Relaxed structures: Ca3Ti on amorphous HfO2

The learned potential PET-MAD made the oxide and the electrode by melting and quenching. DFT then relaxed the atoms toward forces of 0.1 eV/Å.

A periodic stack of oxide and electrode (Ca25Hf42O84Ti8), relaxed in r2SCAN:
159
Lattice="10.5 0 0 0 10.5 0 0 0 24.6181" pbc="T T T"
O 3.059 4.721 0.03
O 5.594 4.062 0.196
Hf 0.885 4.218 0.243
O 4.689 9.611 0.186
O 9.534 7.83 0.269
O 7.603 5.862 0.422
O 7.449 9.714 0.355
Hf 1.372 0.536 0.499
O 9.797 0.172 0.587
Hf 4.669 5.856 0.675
Hf 0.994 7.448 0.769
O 3.11 7.4 0.775
Hf 8.026 3.97 1.047
Hf 7.488 7.761 1.024
O 5.471 1.504 1.12
Hf 3.919 2.971 1.157
O 9.831 3.266 1.796
O 1.983 3.369 1.829
O 0.36 5.732 1.761
O 5.612 7.368 1.791
O 2.432 9.924 1.883
Hf 4.064 8.804 2.07
Hf 9.187 0.974 2.416
O 7.607 2.419 2.428
O 4.403 4.753 2.355
O 0.837 1.089 2.551
O 0.745 8.072 2.739
O 8.271 7.563 2.823
O 7.524 10.415 2.894
O 7.61 4.962 2.991
Hf 5.992 1.302 3.12
O 4.085 2.281 3.094
O 4.924 10.104 3.223
Hf 0.772 3.155 3.433
Hf 10.103 6.598 3.61
Hf 1.341 9.833 3.751
O 9.77 9.983 3.751
O 3.265 8.268 3.909
O 9.54 2.046 4.169
Hf 4.304 3.959 4.233
O 10.056 4.605 4.338
Hf 6.93 6.423 4.305
O 6.178 2.878 4.504
Hf 8.159 3.541 4.477
O 2.45 4.64 4.589
Hf 7.97 9.355 4.642
O 6.199 8.257 4.835
O 4.923 5.826 4.855
O 2.878 0.204 4.969
O 6.397 0.34 5.121
O 0.91 6.774 5.138
O 8.717 7.353 5.097
O 1.265 2.295 5.2
Hf 2.919 6.658 5.213
Hf 4.598 9.595 5.251
O 7.391 5.064 5.659
O 0.718 9.603 5.754
Hf 10.158 0.957 6.159
O 8.139 2.376 6.268
O 4.454 3.149 6.281
Hf 2.835 1.758 6.424
O 8.657 9.933 6.435
Hf 6.084 1.848 6.488
Ca 0.926 4.529 6.494
O 3.48 8.365 6.491
Ca 10.077 7.862 6.846
O 4.608 0.487 6.893
Ca 5.554 5.11 7.177
Ti 1.968 9.645 7.263
Ti 3.259 7.158 8.103
Ca 8.634 3.177 8.295
Ti 1.065 1.434 8.591
Ca 8.211 10.118 8.766
Ca 4.257 10.487 9.183
Ti 1.791 7.873 9.44
Ti 0.838 10.055 9.759
Ca 2.501 4.289 9.937
Ca 5.739 6.87 10.296
Ca 9.51 6.086 10.397
Ca 6.09 2.914 10.826
Ca 10.027 2.13 11.544
Ca 2.826 0.743 12.377
Ca 2.961 7.5 12.667
Ca 10.005 8.864 12.717
Ca 6.325 9.652 12.728
Ca 7.03 5.804 13.62
Ca 3.818 3.958 14.094
Ca 0.187 5.049 14.122
Ca 7.698 2.177 14.329
Ca 0.787 0.676 15.549
Ti 1.242 7.983 15.792
Ca 4.735 0.875 16.062
Ca 4.233 7.028 16.421
Ca 8.339 7.955 16.366
Ti 6.18 4 16.641
Ti 3.766 3.799 17.533
O 1.807 7.717 17.605
Ca 9.194 2.392 17.708
Ca 0.798 5.359 17.669
O 0.624 0.812 17.867
O 3.864 1.734 17.944
O 3.478 5.739 18.291
O 9.365 7.876 18.288
Hf 0.462 9.205 18.376
O 7.029 4.02 18.49
O 1.76 3.512 18.762
Hf 2.16 1.571 19.038
Hf 5.491 5.452 18.989
Hf 5.781 2.289 19.088
O 9.783 4.157 19.087
O 7.983 1.696 19.33
O 4.131 8.575 19.251
Hf 2.832 7.122 19.659
O 5.973 0.26 19.844
O 2.034 10.071 19.804
O 7.306 6.146 19.949
O 0.818 7.817 20.009
O 9.767 9.824 20.133
Hf 8.129 4.27 20.305
Hf 9.129 7.485 20.336
Hf 7.895 0.129 20.527
O 3.877 1.607 20.456
Hf 0.68 3.932 20.641
Hf 4.26 10.03 20.553
O 1.998 5.45 20.683
O 4.606 6.338 20.686
O 7.45 8.633 20.664
O 1.438 2.045 20.934
O 6.549 3.069 20.933
O 9.677 5.556 21.236
O 9.399 2.983 21.492
Hf 1.018 9.384 21.531
Hf 6.395 7.176 21.703
O 2.515 7.762 21.878
O 5.136 9.021 22.107
Hf 3.026 2.123 22.307
O 4.111 3.929 22.282
O 9.898 8.121 22.256
O 2.865 10.369 22.263
O 7.179 5.166 22.411
Hf 2.818 5.555 22.528
O 7.841 0.401 22.589
O 10.394 0.248 22.668
O 1.598 3.851 22.674
Hf 6.002 3.515 22.792
O 5.112 1.618 22.86
Hf 8.926 6.256 23.114
Hf 9.37 2.086 23.193
O 4.568 6.692 23.371
O 7.472 7.808 23.403
Hf 3.576 8.626 23.41
Hf 9.052 9.441 23.633
O 1.059 6.13 23.801
O 9.409 4.251 24.039
O 7.536 2.447 24.13
O 1.518 9.151 24.136
Hf 6.092 0.482 24.164
O 0.507 2.244 24.315
O 2.952 1.7 24.43

A periodic stack of oxide and electrode (Ca25Hf42O84Ti8), relaxed in r2SCAN:
159
Lattice="10.5 0 0 0 10.5 0 0 0 26.6804" pbc="T T T"
Hf 3.527 9.478 0.071
Hf 5.868 2.012 0.177
Hf 8.9 9.474 0.239
Hf 8.553 4.847 0.317
Hf 5.944 7.021 0.436
O 2.128 0.507 0.629
O 4.653 0.553 0.972
O 1.838 5.656 0.97
O 7.176 8.772 0.972
O 10.192 8.148 1.089
O 2.347 8.17 1.078
O 7.285 0.999 1.227
O 4.331 5.843 1.306
O 5.648 3.291 1.619
O 9.964 5.398 1.647
O 7.31 5.976 1.584
O 0.428 2.416 1.678
O 3.03 3.359 1.668
O 4.731 8.451 1.728
O 9.632 10.422 1.885
O 8.323 3.575 2.007
Hf 1.111 4.292 2.338
Hf 2.839 1.269 2.459
Hf 8.808 1.735 2.501
Hf 6.082 10.029 2.48
Hf 3.322 7.17 2.647
Hf 4.563 4.289 2.882
Hf 0.105 8.908 2.97
Hf 8.626 5.53 3.318
O 1.586 10.384 3.277
O 4.367 0.373 3.474
O 1.423 7.449 3.487
O 5.073 6.1 3.595
O 9.28 7.435 3.642
O 7.472 0.696 3.705
O 2.615 5.151 3.677
O 10.323 4.464 3.864
O 2.074 2.403 3.985
O 6.032 8.962 4.172
O 9.705 1.855 4.392
O 4.578 3.277 4.615
O 3.568 7.931 4.626
O 9.892 9.778 4.722
Hf 1.037 0.781 5.107
O 7.336 6.603 5.11
Hf 4.52 9.828 5.323
Hf 1.837 6.788 5.396
Hf 5.302 6.732 5.466
Hf 8.317 0.639 5.577
Hf 10.012 3.597 5.644
Hf 2.801 3.772 5.638
Hf 8.837 7.892 5.614
O 2.696 0.081 6.006
O 1.07 5.018 6.087
O 5.88 0.665 6.16
O 1.271 2.521 6.313
Hf 5.83 2.802 6.337
O 5.942 4.883 6.318
O 3.514 5.829 6.25
O 0.27 7.681 6.326
O 7.93 2.552 6.411
Ti 7.876 5.205 6.443
O 5.049 8.357 6.757
O 8.194 9.489 6.764
O 3.873 2.97 7.166
Ti 10.183 5.917 7.434
Ca 2.27 1.512 8.088
Ca 6.333 9.666 8.107
Ca 10.191 9.14 8.316
Ca 3.652 6.651 8.482
Ca 8.671 2.66 8.696
Ti 4.918 3.226 9.066
Ca 7.645 6.149 9.73
Ti 3.651 3.621 10.591
Ca 4.015 0.244 11.207
Ca 0.733 5.782 11.156
Ca 7.905 9.585 11.673
Ca 0.438 1.774 11.945
Ca 6.821 2.961 12.197
Ca 4.764 6.653 12.247
Ca 3.17 3.616 14.052
Ca 8.152 6.509 14.095
Ca 5.077 9.764 14.82
Ca 1.87 7.442 14.925
Ca 8.967 10.435 15.369
Ca 10.145 3.718 15.647
Ca 6.22 2.855 16.022
Ti 5.196 6.241 16.086
Ti 6.546 7.688 16.695
Ca 2.048 0.654 17.071
Ca 9.941 7.702 17.804
Ca 3.067 4.567 18.026
Ti 3.85 8.115 18.171
Ca 6.709 10.306 18.689
Ca 7.643 4.765 18.757
Ti 5.354 6.741 18.948
O 1.748 1.028 19.339
Ca 9.69 1.654 19.313
O 0.24 7.945 19.823
O 3.144 9.128 19.926
O 3.389 3.589 20.197
Hf 1.241 9.648 20.243
O 5.034 0.651 20.296
O 7.779 0.894 20.524
Hf 3.292 1.66 20.523
O 7.271 3.546 20.707
O 9.022 5.729 20.716
O 6.95 8.895 20.841
Hf 4.866 8.991 20.921
O 10.174 0.139 21.14
O 10.091 2.928 21.117
Hf 3.839 5.306 21.231
Hf 7.294 6.932 21.175
O 5.221 6.958 21.287
O 2.021 5.939 21.391
Hf 0.303 6.873 21.512
Hf 6.319 1.938 21.568
O 2.125 0.636 21.935
Hf 8.697 4.146 21.984
Hf 8.357 9.98 21.965
O 9.023 7.963 22.226
O 1.284 8.573 22.245
O 4.341 2.061 22.392
Hf 0.305 1.682 22.532
O 6.536 0.258 22.663
O 4.731 4.713 22.947
O 4.202 9.146 22.895
O 7.424 5.703 22.998
O 1.726 3.232 23.149
O 10.158 5.732 23.17
O 7.133 2.981 23.257
O 9.124 0.76 23.362
O 9.669 3.194 23.589
Hf 2.345 9.648 23.584
Hf 3.236 2.219 24.097
O 7.33 8.611 24.055
Hf 8.715 7.093 24.245
Hf 6.093 4.688 24.33
Hf 5.753 9.801 24.294
O 1.379 0.939 24.389
Hf 0.592 4.44 24.57
O 3.845 0.311 24.844
Hf 8.391 2.056 24.815
O 2.074 5.767 25.163
O 6.715 0.841 25.275
O 9.79 8.399 25.343
O 2.11 8.66 25.312
O 4.57 3.134 25.392
O 7.415 6.22 25.646
O 1.989 3.191 25.734
O 4.955 5.734 25.656
O 9.965 5.861 25.696
O 5.093 8.559 25.819
O 7.228 3.48 25.888
O 9.491 0.752 26.038
O 9.867 3.3 25.977
Hf 3.328 4.767 26.45
Hf 0.97 7.26 26.417
Hf 0.738 1.695 26.469
